Relaxed structures: P6/mmm YCo5(0001) on Cmcm HfSi2(010)

3 cells of YCo5(0001) on 5 of HfSi2(010), with [11-20] along [101]; the film is strained by +4.7% and +0.8% in the plane and −3.0% along its normal. The learned potential PET-MAD placed the film on the substrate, for up to three pairs of terminations. DFT then relaxed up to 6 Å on each side of the interface, with the rest of the substrate held and the rest of the film rigid, and the same atoms of each slab alone.

The interface (45 Co, 20 Hf, 40 Si and 9 Y atoms), relaxed in r2SCAN+rVV10:
114
Lattice="3.6382 3.6495 0 -10.9147 7.299 0 0 0 38.4" pbc="T T F"
Hf -4.551 3.647 7.563
Hf -0.913 3.647 7.563
Hf 2.725 3.647 7.563
Hf -8.189 7.297 7.563
Hf -4.551 7.297 7.563
Si 0.906 1.823 7.769
Si -6.37 5.472 7.769
Si -2.732 5.472 7.769
Si 0.907 5.472 7.769
Si -6.37 9.122 7.769
Si -0.91 1.821 9.557
Si -4.549 5.471 9.557
Si -0.91 5.471 9.557
Si -8.187 9.12 9.557
Si -4.549 9.12 9.557
Hf -2.729 3.647 10.4
Hf 0.909 3.647 10.4
Hf -10.005 7.296 10.4
Hf -6.367 7.296 10.4
Hf -2.729 7.296 10.4
Si -2.729 1.825 12.472
Si 0.91 1.825 12.472
Si -4.548 3.65 12.474
Si -0.91 3.65 12.474
Si 2.729 3.65 12.474
Si -6.367 5.474 12.472
Si -2.729 5.474 12.472
Si -8.186 7.299 12.474
Si -4.548 7.299 12.474
Si -6.367 9.124 12.472
Hf -0.91 1.825 14.574
Hf -8.186 5.474 14.574
Hf -4.548 5.474 14.574
Hf -0.91 5.474 14.574
Hf -8.186 9.124 14.574
Si 0.931 3.643 15.307
Si -2.725 3.667 15.298
Si -10 7.3 15.336
Si -6.362 7.306 15.333
Si -2.72 7.302 15.314
Si 2.753 3.647 16.926
Si -4.529 3.676 16.897
Si -0.875 3.684 16.856
Si -8.176 7.329 16.907
Si -4.522 7.3 16.9
Hf -2.669 1.873 17.533
Hf 0.914 1.859 17.622
Hf -2.68 5.473 17.62
Hf -6.358 5.488 17.652
Hf -6.34 9.128 17.66
Si 1.009 3.81 19.642
Si -4.484 5.227 19.61
Si -0.733 5.566 19.645
Si -10.239 7.351 19.614
Si -0.943 1.927 19.747
Si -2.613 3.612 19.738
Si -8.158 5.83 19.719
Si -5.998 7.305 19.712
Si -2.904 7.537 20.25
Si -7.906 8.938 20.285
Co 0.899 2.057 21.077
Co -2.475 5.444 21.091
Co -4.373 3.605 21.226
Co 2.688 3.816 21.233
Co 0.049 4.596 21.574
Co -4.724 6.102 21.638
Co -7.125 6.912 21.566
Co -9.383 7.097 21.647
Co -4.939 8.355 21.571
Y -1.749 2.797 22.793
Co 0.314 0.949 23.287
Co 1.158 3.567 23.267
Co -3.592 4.868 23.286
Co -0.981 5.709 23.265
Y -2.801 7.793 23.357
Y -7.682 9.037 23.374
Co -8.407 6.085 23.472
Co -5.746 7.057 23.472
Co 0.156 4.707 25.143
Co 0.753 2.294 25.202
Co -4.044 3.479 25.174
Co 2.572 4.144 25.174
Co -2.25 5.306 25.201
Co -4.629 5.93 25.229
Co -9.539 7.205 25.23
Co -7.094 6.569 25.305
Co -5.26 8.381 25.303
Co 0.375 0.87 27.131
Y -1.647 2.897 27.131
Co 1.183 3.708 27.131
Co -3.668 4.925 27.131
Co -0.838 5.736 27.131
Co -8.519 6.141 27.131
Co -5.689 6.952 27.131
Y -2.859 7.763 27.131
Y -7.71 8.98 27.131
Co 0.779 2.289 29.017
Co -4.072 3.505 29.017
Co 2.598 4.114 29.017
Co 0.173 4.722 29.017
Co -2.253 5.33 29.017
Co -4.678 5.938 29.017
Co -7.104 6.547 29.017
Co -9.529 7.155 29.017
Co -5.285 8.371 29.017
Co 0.375 0.87 30.902
Y -1.647 2.897 30.902
Co 1.183 3.708 30.902
Co -3.668 4.925 30.902
Co -0.838 5.736 30.902
Co -8.519 6.141 30.902
Co -5.689 6.952 30.902
Y -2.859 7.763 30.902
Y -7.71 8.98 30.902

The strained slab of P6/mmm YCo5(0001) alone (45 Co and 9 Y atoms), relaxed in r2SCAN+rVV10:
54
Lattice="3.6382 3.6495 0 -10.9147 7.299 0 0 0 23.04" pbc="T T F"
Co 0.937 2.374 6.773
Co -3.914 3.59 6.773
Co 2.685 4.269 6.77
Co -2.166 5.486 6.77
Co -7.017 6.702 6.77
Co -5.127 8.456 6.773
Co 0.345 4.895 6.902
Co -4.506 6.111 6.902
Co -9.357 7.328 6.902
Co 0.392 1.014 8.649
Y -1.552 2.991 8.621
Co 1.329 3.728 8.647
Co -3.522 4.945 8.647
Co -0.82 5.88 8.649
Co -8.373 6.161 8.647
Co -5.671 7.096 8.649
Y -2.765 7.857 8.621
Y -7.616 9.073 8.621
Co 0.264 4.813 10.527
Co -4.587 6.03 10.527
Co -9.438 7.246 10.527
Co 0.868 2.371 10.564
Co -3.982 3.588 10.564
Co 2.68 4.203 10.562
Co -2.171 5.42 10.562
Co -7.022 6.636 10.562
Co -5.195 8.454 10.564
Co 0.465 0.961 12.463
Y -1.556 2.988 12.463
Co 1.274 3.799 12.463
Co -3.577 5.016 12.463
Co -0.748 5.827 12.463
Co -8.428 6.232 12.463
Co -5.599 7.043 12.463
Y -2.769 7.854 12.463
Y -7.62 9.071 12.463
Co 0.869 2.38 14.348
Co -3.982 3.596 14.348
Co 2.688 4.205 14.348
Co 0.263 4.813 14.348
Co -2.163 5.421 14.348
Co -4.588 6.029 14.348
Co -7.013 6.638 14.348
Co -9.439 7.246 14.348
Co -5.194 8.462 14.348
Co 0.465 0.961 16.234
Y -1.556 2.988 16.234
Co 1.274 3.799 16.234
Co -3.577 5.016 16.234
Co -0.748 5.827 16.234
Co -8.428 6.232 16.234
Co -5.599 7.043 16.234
Y -2.769 7.854 16.234
Y -7.62 9.071 16.234

The interface (45 Co, 20 Hf, 40 Si and 9 Y atoms), relaxed in r2SCAN+rVV10:
114
Lattice="3.6382 3.6495 0 -10.9147 7.299 0 0 0 38.4" pbc="T T F"
Si -0.911 1.825 7.241
Si -4.549 5.474 7.241
Si -0.911 5.474 7.241
Si -8.187 9.124 7.241
Si -4.549 9.124 7.241
Hf -2.731 3.649 7.945
Hf 0.907 3.649 7.945
Hf -10.008 7.299 7.945
Hf -6.369 7.299 7.945
Hf -2.731 7.299 7.945
Si -2.73 1.827 10.012
Si 0.908 1.827 10.012
Si -4.551 3.652 10.018
Si -0.913 3.652 10.018
Si 2.725 3.652 10.018
Si -6.368 5.477 10.012
Si -2.73 5.477 10.012
Si -8.19 7.302 10.018
Si -4.551 7.302 10.018
Si -6.368 9.126 10.012
Hf -0.91 1.825 12.128
Hf -8.186 5.474 12.128
Hf -4.548 5.474 12.128
Hf -0.91 5.474 12.128
Hf -8.186 9.124 12.128
Si -2.729 3.65 12.886
Si 0.91 3.65 12.886
Si -10.005 7.299 12.886
Si -6.367 7.299 12.886
Si -2.729 7.299 12.886
Si -4.548 3.65 14.438
Si -0.91 3.65 14.438
Si 2.729 3.65 14.438
Si -8.186 7.299 14.438
Si -4.548 7.299 14.438
Hf -2.729 1.825 15.197
Hf 0.91 1.825 15.197
Hf -6.367 5.474 15.197
Hf -2.729 5.474 15.197
Hf -6.367 9.124 15.197
Si -0.904 1.817 17.324
Si 0.922 3.648 17.315
Si -2.726 3.659 17.32
Si -8.189 5.488 17.321
Si -4.537 5.478 17.325
Si -0.9 5.494 17.335
Si -10.006 7.3 17.293
Si -6.375 7.305 17.317
Si -2.71 7.31 17.329
Si -8.186 9.124 17.299
Hf -0.891 3.647 19.39
Hf 2.798 3.576 19.401
Hf -4.554 7.318 19.389
Hf -8.256 7.374 19.401
Hf -4.496 3.703 19.483
Si 0.954 5.438 20.106
Si -6.404 5.517 20.103
Si -2.656 5.551 20.341
Si 0.834 1.9 20.549
Si -6.291 9.054 20.543
Co -10.023 7.298 21.794
Co -8.184 9.103 21.797
Co -2.197 3.117 21.933
Co 2.02 4.295 21.889
Co -0.458 4.949 21.901
Co -5.069 5.991 21.929
Co -7.54 6.584 21.886
Co -3.248 7.742 21.891
Co -2.904 5.287 22.465
Y 0.337 2.382 23.633
Y -5.797 8.545 23.624
Co 3.125 3.237 23.744
Co -8.588 7.69 23.743
Co 1.047 5.306 23.808
Co -6.518 5.613 23.805
Co -1.545 4.282 23.932
Co -3.906 6.652 23.928
Y -4.585 3.604 23.96
Co 2.131 4.24 25.685
Co -2.74 5.455 25.703
Co -7.588 6.692 25.683
Co -10.004 7.29 25.671
Co -8.185 9.116 25.67
Co -2.101 2.998 25.756
Co -0.267 4.82 25.77
Co -5.186 6.096 25.753
Co -3.374 7.938 25.768
Y 0.304 2.426 27.629
Co 3.134 3.237 27.629
Y -4.546 3.642 27.629
Co -1.717 4.453 27.629
Co 1.113 5.264 27.629
Co -6.568 5.67 27.629
Co -3.738 6.481 27.629
Co -8.589 7.697 27.629
Y -5.759 8.508 27.629
Co -2.121 3.034 29.514
Co 2.124 4.25 29.514
Co -0.302 4.859 29.514
Co -2.727 5.467 29.514
Co -5.153 6.075 29.514
Co -7.578 6.683 29.514
Co -10.004 7.292 29.514
Co -3.334 7.9 29.514
Co -8.185 9.116 29.514
Y 0.304 2.426 31.4
Co 3.134 3.237 31.4
Y -4.546 3.642 31.4
Co -1.717 4.453 31.4
Co 1.113 5.264 31.4
Co -6.568 5.67 31.4
Co -3.738 6.481 31.4
Co -8.589 7.697 31.4
Y -5.759 8.508 31.4

The interface (45 Co, 20 Hf, 40 Si and 9 Y atoms), relaxed in r2SCAN+rVV10:
114
Lattice="3.6382 3.6495 0 -10.9147 7.299 0 0 0 38.4" pbc="T T F"
Si 0.906 1.823 7.355
Si -4.547 3.653 7.364
Si -0.909 3.653 7.364
Si 2.729 3.653 7.364
Si -6.37 5.472 7.355
Si -2.732 5.472 7.355
Si 0.906 5.472 7.355
Si -8.186 7.302 7.364
Si -4.547 7.302 7.364
Si -6.37 9.122 7.355
Hf -0.911 1.823 9.509
Hf -4.549 5.472 9.509
Hf -0.911 5.472 9.509
Hf -8.187 9.121 9.509
Hf -4.549 9.122 9.509
Si -2.729 3.648 10.169
Si 0.909 3.648 10.169
Si -10.006 7.297 10.169
Si -6.367 7.297 10.169
Si -2.729 7.297 10.169
Si -4.548 3.65 11.747
Si -0.91 3.65 11.747
Si 2.729 3.65 11.747
Si -8.186 7.299 11.747
Si -4.548 7.299 11.747
Hf -2.729 1.825 12.505
Hf 0.91 1.825 12.505
Hf -6.367 5.474 12.505
Hf -2.729 5.474 12.505
Hf -6.367 9.124 12.505
Si -0.91 1.825 14.607
Si -2.729 3.65 14.605
Si 0.91 3.65 14.605
Si -8.186 5.474 14.607
Si -4.548 5.474 14.607
Si -0.91 5.474 14.607
Si -10.005 7.299 14.605
Si -6.367 7.299 14.605
Si -2.729 7.299 14.605
Si -8.186 9.124 14.607
Hf -4.56 3.568 16.656
Hf -0.893 3.661 16.726
Hf -8.215 7.28 16.727
Hf -4.542 7.373 16.651
Hf 2.726 3.647 16.759
Si -6.225 5.447 17.479
Si -2.886 5.498 17.496
Si -2.628 1.775 17.63
Si -6.485 9.156 17.626
Si 0.893 1.819 17.874
Si -1.015 5.542 18.868
Si -4.456 9.038 18.861
Hf -2.83 3.704 19.5
Hf -6.297 7.213 19.495
Si -8.225 9.322 19.531
Si -0.902 1.575 19.561
Hf -2.713 7.317 19.705
Hf 0.517 3.803 20.003
Hf -9.657 7.103 19.993
Si -4.555 5.475 20.842
Co 2.662 3.578 21.478
Co -1.623 2.4 21.587
Co -7.029 5.877 21.633
Co -7.638 8.414 21.567
Co 0.817 1.756 21.655
Co -4.151 3.031 21.655
Co -2.198 4.845 21.715
Co -5.184 7.795 21.726
Co -3 7.025 22.18
Co -0.642 1.345 23.505
Co -2.608 3.338 23.531
Y 0.275 4.141 23.481
Y -9.603 6.601 23.474
Co -6.752 7.346 23.524
Co -8.675 9.425 23.501
Co -1.639 6.038 23.71
Co -3.974 8.433 23.692
Y -4.666 5.351 23.785
Co 0.804 1.725 25.432
Co -1.604 2.329 25.464
Co -3.999 2.913 25.537
Co 2.622 3.549 25.453
Co -2.191 4.728 25.515
Co -7.113 6.035 25.537
Co -2.842 7.201 25.463
Co -5.291 7.836 25.501
Co -7.702 8.419 25.456
Co -0.607 1.323 27.398
Co -2.628 3.35 27.398
Y 0.202 4.161 27.398
Y -4.649 5.378 27.398
Co -1.819 6.189 27.398
Y -9.5 6.594 27.398
Co -6.67 7.405 27.398
Co -3.841 8.216 27.398
Co -8.692 9.433 27.398
Co 0.808 1.728 29.283
Co -1.617 2.336 29.283
Co -4.043 2.945 29.283
Co 2.627 3.553 29.283
Co -2.224 4.769 29.283
Co -7.075 5.986 29.283
Co -2.83 7.202 29.283
Co -5.256 7.811 29.283
Co -7.681 8.419 29.283
Co -0.607 1.323 31.169
Co -2.628 3.35 31.169
Y 0.202 4.161 31.169
Y -4.649 5.378 31.169
Co -1.819 6.189 31.169
Y -9.5 6.594 31.169
Co -6.67 7.405 31.169
Co -3.841 8.216 31.169
Co -8.692 9.433 31.169
